Relaxed structures: amorphous Al39Si31Hf21Zr9 oxynitride with 50% N

A learned potential made each cell by melting and quenching, and DFT then relaxed it at 0 K.

A cell of the glass, with its volume free (Al15Hf8N29O29Si13Zr4), relaxed in r2SCAN+rVV10:
98
Lattice="10.5045 0 0 0 10.5045 0 0 0 10.5045" pbc="T T T"
N 1.196 2.529 0.121
N 1.579 7.441 0.12
Al 5.252 2.052 0.278
N 8.69 2.457 0.342
N 8.886 7.689 0.375
O 3.898 0.893 0.528
O 7.605 4.854 0.614
N 6.443 0.526 0.765
Hf 0.239 6.212 0.953
Zr 6.96 6.946 0.966
Zr 3.343 6.834 1.126
Al 9.806 9.16 1.107
Hf 10.353 1.49 1.299
O 0.978 10.038 1.335
Si 7.694 3.393 1.427
O 6.015 3.125 1.541
Si 1.734 3.525 1.513
N 2.04 5.185 1.481
N 5.263 8.18 1.512
O 3.147 2.82 2.007
O 9.228 10.391 2.42
Al 6.043 0.65 2.54
O 4.932 5.609 2.511
O 0.087 8.018 2.487
N 0.48 2.979 2.564
Si 1.432 9.084 2.624
N 2.894 8.262 2.661
O 9.96 5.489 2.848
N 7.435 6.605 2.822
N 8.279 3.295 3.017
Si 4.554 8.594 3.04
Zr 4.455 3.703 3.115
Si 9.852 3.903 3.36
O 4.815 10.177 3.428
Al 9.066 6.863 3.618
O 5.681 2.078 3.733
Si 6.046 6.16 3.683
O 7.172 0.218 3.827
O 1.244 10.132 3.875
Si 8.645 10.127 3.916
O 8.565 8.522 4.183
N 5.236 7.561 4.287
Al 7.092 3.133 4.43
N 6.348 4.833 4.749
O 3.58 3.781 4.842
O 10.063 3.911 4.972
Al 5.906 0.674 5.148
Si 0.563 10.103 5.347
N 9.412 0.13 5.371
N 9.04 6.288 5.46
O 0.375 8.457 5.617
N 7.226 2.044 5.901
Si 10.377 5.279 5.855
N 1.439 5.934 5.874
Si 5.087 8.184 5.872
N 4.469 1.518 6.189
Hf 8.862 8.201 6.242
N 3.487 8.645 6.176
N 6.245 9.46 6.19
Si 3.833 3.127 6.295
Al 1.881 7.657 6.263
N 1.37 0.182 6.648
Al 8.665 1.256 6.75
Hf 6.938 5.368 6.723
O 5.488 6.928 6.957
O 2.46 3.206 7.158
Zr 3.39 10.487 7.178
N 4.97 4.014 7.349
Al 1.818 4.834 7.3
O 0.025 4.556 7.39
Hf 6.048 2.072 7.687
O 8.014 6.971 7.702
O 10.021 1.731 7.911
O 1.525 8.058 7.987
O 9.479 8.989 8.049
Al 6.466 9.844 7.995
N 7.88 4.123 8.074
N 7.661 0.703 8.245
Hf 0.413 10.471 8.418
N 4.997 0.32 8.589
N 2.804 5.627 8.625
Al 5.32 7.234 8.747
Si 4.175 4.589 8.839
Hf 9.669 3.534 8.944
O 2.251 0.382 9.039
Si 2.371 7.285 9.127
Al 8.387 8.031 9.118
N 6.572 8.521 9.322
O 6.321 2.734 9.596
Al 6.859 4.402 9.563
N 5.458 5.576 9.567
N 3.862 7.989 9.563
O 3.866 3.171 9.755
Al 2.714 1.769 10.025
Al 7.895 0.899 10.105
O 10.194 5.032 10.053
O 9.522 10.48 10.32
Hf 4.903 9.673 10.399

A cell of the glass, with its volume free (Al16Hf9N30O29Si13Zr3), relaxed in r2SCAN+rVV10:
100
Lattice="10.5848 0 0 0 10.5848 0 0 0 10.5848" pbc="T T T"
Si 3.018 8.348 0.053
O 9.951 0.075 0.424
Al 3.388 5.296 0.409
O 2.466 6.865 0.488
N 2.16 0.947 0.67
O 2.177 4.099 0.676
Si 8.42 0.255 0.81
O 10.46 2.883 0.986
O 0.259 5.901 1.127
N 7.618 9.317 1.095
Al 4.045 0.679 1.196
Al 0.864 10.172 1.183
O 3.392 9.393 1.255
O 5.12 7.543 1.525
O 4.191 2.449 1.573
N 7.801 6.36 1.626
Al 8.865 8.03 1.649
O 0.084 8.389 1.665
Zr 1.817 2.618 1.812
Hf 9.501 4.522 1.816
N 4.21 5.152 2.203
O 8.368 0.832 2.388
O 5.172 0.017 2.488
Al 0.805 6.951 2.469
Si 4.545 3.49 2.767
Hf 6.1 6.285 2.852
Hf 4.16 8.894 3.036
N 0.819 0.444 3.206
Hf 7.081 9.78 3.163
N 2.43 7.486 3.286
O 0.452 3.325 3.357
O 8.611 3.572 3.477
Si 3.279 5.975 3.471
Hf 9.698 1.743 3.593
N 5.97 3.455 3.591
N 10.236 5.945 3.59
N 8.768 8.598 3.71
O 3.309 2.908 3.773
N 5.912 8.193 3.847
O 2.079 5.01 3.863
Si 0.55 4.681 4.329
Al 8.919 6.867 4.503
Al 7.368 4.202 4.58
N 3.178 9.863 4.615
Si 1.669 0.263 4.713
O 7.016 0.417 4.699
Al 6.153 1.929 4.659
N 4.471 6.134 4.67
N 7.277 6.044 4.756
Al 2.208 8.195 5.082
Si 3.26 2.669 5.448
N 9.57 1.233 5.548
Al 5.864 7.235 5.508
Zr 9.487 9.549 5.451
N 1.861 1.707 5.689
N 4.677 1.668 5.741
O 7.201 2.924 5.822
N 1.014 9.53 5.807
N 0.312 4.353 5.933
O 9.761 7.391 5.977
Al 4.193 10.446 6.034
Si 3.728 5.734 6.174
N 2.409 6.81 6.278
Al 0.287 2.515 6.506
N 3.414 4.077 6.469
N 5.461 9.043 6.573
Al 8.337 1.948 6.901
Hf 0.525 6.202 6.947
O 8.252 9.423 6.966
O 5.112 6.253 7.102
Al 5.57 2.506 7.262
Si 6.805 9.948 7.355
Si 1.466 9.546 7.543
N 6.784 1.089 7.653
N 3.24 9.937 7.664
N 9.639 2.679 7.901
O 6.166 3.999 7.968
O 0.816 8.139 8.093
Si 4.623 9.018 8.207
O 0.954 0.298 8.274
O 4.137 2.216 8.322
Al 3.22 3.756 8.34
Si 5.544 5.356 8.583
O 1.753 2.877 8.813
N 0.441 5.529 8.841
N 6.206 9.521 8.905
Hf 2.615 1.054 9.18
N 4.066 5.024 9.338
Al 6.233 0.743 9.466
Hf 10.382 3.618 9.48
N 6.644 6.293 9.519
N 4.222 8.09 9.528
Hf 0.441 7.167 10.014
O 4.614 0.607 10.144
O 9.008 7.349 10.259
O 1.579 9.051 10.29
O 7.511 1.212 10.497
N 8.735 4.467 10.478
Si 8.026 5.945 10.461
Zr 6.213 8.09 10.485

A cell of the glass, with its volume free (Al16Hf9N30O31Si13Zr4), relaxed in r2SCAN+rVV10:
103
Lattice="10.7026 0 0 0 10.7026 0 0 0 10.7026" pbc="T T T"
Al 8.079 3.025 0.178
Hf 6.931 6.317 0.187
Si 8.853 0.336 0.288
Al 4.966 4.015 0.346
N 1.821 1.285 0.626
N 8.927 6.525 0.642
N 1.152 7.098 0.7
Al 2.064 5.492 0.772
N 9.732 1.684 0.881
O 1.322 3.91 0.861
Zr 6.007 0.966 1.104
O 4.122 2.608 1.126
Al 2.467 8.388 1.23
Al 0.422 0.384 1.294
N 7.687 10.506 1.383
N 5.695 5.12 1.642
Al 2.395 2.697 1.666
Al 10.319 6.969 1.84
N 4.173 7.88 1.807
N 7.266 2.737 1.904
O 2.792 5.355 2.436
Al 4.393 6.163 2.417
O 5.156 10.52 2.38
O 9.664 8.499 2.592
Al 8.065 9.28 2.647
Si 6.58 4.098 2.74
Si 5.113 8.923 2.81
N 1.794 9.15 2.76
N 0.111 0.615 3.096
N 6.686 8.205 3.102
Zr 8.996 1.753 3.21
N 10.653 5.748 3.156
O 1.873 2.898 3.347
O 7.721 5.242 3.269
Al 0.15 9.495 3.543
Al 1.479 4.723 3.557
O 9.609 3.531 3.902
Si 9.289 5.121 3.886
O 8.389 10.512 3.99
O 5.798 3.577 4.068
O 5.045 6.215 4.05
Si 2.611 9.165 4.254
Al 1.333 1.477 4.371
N 4.362 9.115 4.389
Hf 6.905 7.004 4.751
Al 4.146 7.347 4.993
O 1.956 10.475 5.019
O 7.899 2.144 5.121
N 2.392 7.675 5.134
O 1.856 4.967 5.233
O 8.748 6.059 5.234
N 10.296 9.099 5.281
O 10.644 1.595 5.498
Si 8.808 9.944 5.482
Hf 6.168 2.798 5.884
N 7.448 8.933 5.906
O 2.304 1.919 5.984
Si 1.881 6.354 6.03
N 5.109 0.918 6.139
N 5.417 7.348 6.284
Hf 5.545 9.58 6.402
O 0.359 6.756 6.523
Si 3.67 1.546 6.791
Hf 9.177 2.229 6.781
Si 10.666 8.378 6.776
O 6.874 4.565 6.888
N 9.116 0.076 6.955
Hf 0.912 0.462 6.977
O 9.847 4.081 7.089
O 4.291 3.085 7.213
Hf 9.262 5.898 7.281
N 2.936 6.189 7.387
O 7.293 2.226 7.611
Si 4.52 6.933 7.666
N 1.126 9.122 7.769
Al 8.169 9.386 7.752
N 9.42 8.096 7.927
N 2.951 0.466 8.002
O 0.044 1.708 8.318
N 4.369 8.547 8.316
Hf 3.43 4.498 8.432
N 6.572 10.035 8.413
Si 6.665 4.863 8.514
Al 2.748 9.365 8.535
N 5.189 5.706 8.614
Al 6.567 1.165 8.73
N 7.977 5.896 8.946
O 10.616 6.111 9.1
O 2.347 2.95 9.206
Si 5.51 9.184 9.478
O 5.249 1.851 9.693
Zr 0.221 8.289 9.71
Zr 3.32 1.203 9.947
Si 9.381 5.547 10.011
O 7.741 1.306 10.086
Hf 0.378 2.671 10.137
N 6.593 4.079 10.083
N 9.499 3.911 10.199
O 2.233 9.18 10.233
O 6.305 8.066 10.302
O 3.506 5.002 10.485
O 4.773 10.265 10.455
N 10.106 9.929 10.658
